Relaxed structures: La3AgO6

Films of La3AgO6 with (110) faces were cut to different thicknesses. Each has the bulk's composition, and bare surfaces. Indices refer to the conventional cell of the ordered crystal (P2/m). The in-plane lattice was held at the bulk's, and all atoms relaxed.

The (110) surface of La3AgO6 (P2/m), 6.4 Å film, relaxed in HSE06:
20
Lattice="6.9914 0.0239 0 -0.9558 6.9018 0 0 0 18.6432" pbc="T T F"
O 5.536 3.91 6.778
O 4.092 0.146 7.057
O 1.19 3.078 7.401
La 5.762 1.687 7.487
Ag 0.068 4.704 7.736
La 3.513 4.782 7.719
La 2.233 1.005 8.125
O 6.029 6.452 8.053
O 3.93 2.443 8.695
O 1.492 5.555 8.869
O 6.505 1.859 9.774
O 4.067 4.971 9.949
La 5.765 6.409 10.519
O 1.968 0.961 10.59
La 4.484 2.631 10.924
Ag 0.938 2.686 10.907
O -0.184 4.312 11.242
La 2.235 5.727 11.157
O 4.861 0.365 11.586
O 2.462 3.503 11.866

The (110) surface of La3AgO6 (P2/m), 6.4 Å film, relaxed in PBEsol:
20
Lattice="6.9105 -0.0001 0 -0.9683 6.8693 0 0 0 18.6432" pbc="T T F"
O 5.436 3.858 6.751
O 4.006 0.13 7.072
O 1.217 3.09 7.413
La 5.681 1.649 7.469
Ag 0.032 4.682 7.746
La 3.43 4.736 7.731
O 5.876 6.385 8.041
La 2.175 1.01 8.144
O 3.887 2.429 8.689
O 1.417 5.546 8.924
O 6.462 1.802 9.719
O 3.992 4.919 9.954
La 5.705 6.338 10.499
O 2.003 0.963 10.602
La 4.449 2.612 10.912
Ag 0.937 2.666 10.897
O -0.248 4.258 11.23
La 2.199 5.699 11.174
O 4.842 0.349 11.571
O 2.443 3.49 11.892

The (110) surface of La3AgO6 (P2/m), 6.4 Å film, relaxed in r2SCAN:
20
Lattice="6.9779 0.0022 0 -0.9755 6.9268 0 0 0 18.6432" pbc="T T F"
O 5.494 3.898 6.747
O 4.052 0.132 7.05
O 1.213 3.111 7.4
La 5.736 1.669 7.455
Ag 0.036 4.72 7.738
La 3.467 4.779 7.716
O 5.955 6.445 8.035
La 2.204 1.011 8.132
O 3.921 2.443 8.689
O 1.441 5.583 8.911
O 6.518 1.829 9.732
O 4.037 4.97 9.954
La 5.754 6.401 10.511
O 2.004 0.968 10.608
La 4.491 2.634 10.927
Ag 0.944 2.69 10.905
O -0.232 4.299 11.244
La 2.223 5.743 11.189
O 4.882 0.353 11.593
O 2.464 3.514 11.897

The (110) surface of La3AgO6 (P2/m), 9.5 Å film, relaxed in HSE06:
30
Lattice="6.9914 0.0239 0 -0.9558 6.9018 0 0 0 21.8204" pbc="T T F"
O 5.574 3.924 6.735
O 4.15 0.125 7.034
La 5.815 1.697 7.447
O 1.154 3.019 7.417
Ag 0.094 4.695 7.724
La 3.605 4.805 7.768
O 6.054 6.434 8.048
La 2.289 0.991 8.056
O 3.98 2.473 8.578
O 1.504 5.53 8.888
O 6.54 1.805 9.821
O 4.095 4.967 10.05
O 2.148 1.053 10.49
La 5.824 6.413 10.582
Ag 0.989 2.626 10.91
La 4.485 2.638 10.91
La 2.19 5.765 11.239
O -0.169 4.199 11.331
O 4.875 0.309 11.77
O 2.43 3.471 12
O -0.482 6.624 12.933
O 4.99 2.803 13.242
La -0.311 4.26 13.764
O 1.96 5.743 13.773
La 5.364 0.471 14.052
Ag 1.884 0.557 14.096
O 0.824 2.233 14.404
La 3.155 3.579 14.374
O 4.819 5.151 14.786
O 3.396 1.351 15.085

The (110) surface of La3AgO6 (P2/m), 9.5 Å film, relaxed in PBEsol:
30
Lattice="6.9105 -0.0001 0 -0.9683 6.8693 0 0 0 21.8204" pbc="T T F"
O 5.447 3.873 6.728
O 4.038 0.109 7.067
La 5.709 1.661 7.445
O 1.183 3.064 7.44
Ag 0.034 4.686 7.742
La 3.47 4.745 7.787
O 5.881 6.384 8.035
La 2.205 1 8.088
O 3.911 2.454 8.593
O 1.391 5.535 8.962
O 6.475 1.755 9.766
O 3.99 4.915 10.056
O 2.173 1.06 10.513
La 5.746 6.333 10.549
Ag 0.969 2.609 10.91
La 4.424 2.609 10.91
O -0.235 4.158 11.308
La 2.134 5.754 11.271
O 4.858 0.303 11.764
O 2.373 3.462 12.054
O -0.422 6.552 12.859
O 4.937 2.764 13.227
La -0.268 4.218 13.732
O 1.999 5.703 13.785
La 5.378 0.473 14.033
Ag 1.904 0.532 14.078
O 0.754 2.154 14.38
La 3.139 3.557 14.376
O 4.81 5.109 14.753
O 3.401 1.344 15.092

The (110) surface of La3AgO6 (P2/m), 9.5 Å film, relaxed in r2SCAN:
30
Lattice="6.9779 0.0022 0 -0.9755 6.9268 0 0 0 21.8204" pbc="T T F"
O 5.511 3.914 6.707
O 4.087 0.109 7.031
La 5.767 1.68 7.415
O 1.182 3.082 7.412
Ag 0.042 4.723 7.721
La 3.514 4.787 7.758
O 5.963 6.441 8.017
La 2.239 1 8.062
O 3.952 2.469 8.573
O 1.42 5.571 8.934
O 6.536 1.78 9.771
O 4.041 4.962 10.044
O 2.176 1.066 10.506
La 5.8 6.397 10.55
Ag 0.979 2.631 10.91
La 4.468 2.632 10.91
O -0.218 4.197 11.315
La 2.161 5.795 11.27
O 4.895 0.302 11.776
O 2.4 3.484 12.049
O -0.437 6.618 12.887
O 4.984 2.796 13.248
La -0.28 4.262 13.758
O 1.998 5.75 13.804
Ag 1.916 0.539 14.099
La 5.422 0.477 14.062
O 0.777 2.181 14.408
La 3.169 3.584 14.406
O 4.849 5.155 14.789
O 3.425 1.351 15.113

The (110) surface of La3AgO6 (P2/m), 12.7 Å film, relaxed in HSE06:
40
Lattice="6.9914 0.0239 0 -0.9558 6.9018 0 0 0 24.9976" pbc="T T F"
O 5.6 3.914 6.725
O 4.176 0.121 7.03
La 5.84 1.69 7.442
O 1.205 3.03 7.392
Ag 0.125 4.69 7.706
La 3.625 4.789 7.751
O 6.08 6.425 8.034
La 2.319 0.995 8.051
O 4.007 2.466 8.588
O 1.53 5.527 8.872
O 6.577 1.805 9.782
O 4.13 4.952 10.033
O 2.167 1.042 10.492
La 5.871 6.402 10.545
Ag 1.007 2.625 10.89
La 4.526 2.637 10.925
La 2.256 5.776 11.203
O -0.174 4.171 11.311
O 4.949 0.335 11.681
O 2.409 3.463 12.026
O -0.414 6.553 12.972
O 4.993 2.803 13.317
O 2.169 5.844 13.687
La -0.261 4.239 13.795
Ag 1.944 0.489 14.107
La 5.416 0.501 14.073
O 0.783 2.072 14.506
La 3.115 3.638 14.453
O 4.856 5.088 14.965
O 3.365 1.333 15.216
O 0.465 4.489 16.126
O 5.935 0.672 16.409
La 0.631 2.119 16.947
O 2.906 3.614 16.963
La 5.362 5.251 17.246
Ag 1.87 5.325 17.292
O 1.746 0.084 17.606
La 4.102 1.448 17.555
O 5.766 3.017 17.967
O 3.386 6.126 18.273

The (110) surface of La3AgO6 (P2/m), 12.7 Å film, relaxed in PBEsol:
40
Lattice="6.9105 -0.0001 0 -0.9683 6.8693 0 0 0 24.9976" pbc="T T F"
O 5.45 3.867 6.725
O 4.038 0.111 7.07
La 5.708 1.658 7.449
O 1.207 3.076 7.425
Ag 0.04 4.684 7.732
La 3.473 4.738 7.782
O 5.878 6.373 8.033
La 2.211 1.009 8.091
O 3.915 2.452 8.611
O 1.393 5.538 8.952
O 6.488 1.756 9.739
O 3.998 4.903 10.054
O 2.171 1.064 10.525
La 5.766 6.326 10.528
Ag 0.958 2.614 10.897
La 4.43 2.609 10.937
La 2.169 5.769 11.242
O -0.273 4.134 11.288
O 4.9 0.329 11.685
O 2.31 3.466 12.095
O -0.372 6.491 12.902
O 4.917 2.759 13.313
O 2.211 5.823 13.71
La -0.231 4.188 13.756
Ag 1.948 0.473 14.1
La 5.386 0.479 14.061
O 0.735 2.024 14.472
La 3.082 3.631 14.47
O 4.851 5.054 14.944
O 3.328 1.332 15.259
O 0.545 4.419 16.045
O 5.902 0.636 16.387
La 0.695 2.079 16.906
O 2.971 3.584 16.965
La 5.376 5.219 17.216
Ag 1.898 5.273 17.265
La 4.108 1.43 17.548
O 1.699 0.012 17.572
O 5.779 2.977 17.927
O 3.398 6.09 18.272

The (110) surface of La3AgO6 (P2/m), 12.7 Å film, relaxed in r2SCAN:
40
Lattice="6.9779 0.0022 0 -0.9755 6.9268 0 0 0 24.9976" pbc="T T F"
O 5.514 3.907 6.692
O 4.088 0.111 7.022
La 5.768 1.677 7.406
O 1.208 3.096 7.383
Ag 0.049 4.722 7.698
La 3.515 4.78 7.739
O 5.96 6.432 8.001
La 2.245 1.01 8.053
O 3.956 2.466 8.578
O 1.421 5.575 8.912
O 6.552 1.781 9.727
O 4.05 4.95 10.028
O 2.177 1.068 10.505
La 5.822 6.39 10.514
Ag 0.972 2.636 10.884
La 4.479 2.633 10.922
La 2.199 5.81 11.228
O -0.253 4.173 11.282
O 4.943 0.329 11.679
O 2.343 3.488 12.076
O -0.383 6.554 12.921
O 4.971 2.788 13.319
O 2.213 5.868 13.716
La -0.239 4.231 13.77
Ag 1.964 0.478 14.114
La 5.435 0.484 14.076
O 0.758 2.047 14.493
La 3.115 3.654 14.484
O 4.888 5.094 14.97
O 3.361 1.335 15.27
O 0.538 4.467 16.086
O 5.957 0.651 16.419
La 0.691 2.105 16.945
O 2.978 3.612 16.997
Ag 1.911 5.32 17.3
La 5.422 5.264 17.258
O 1.728 0.019 17.614
La 4.145 1.44 17.592
O 5.825 3.006 17.976
O 3.424 6.137 18.306
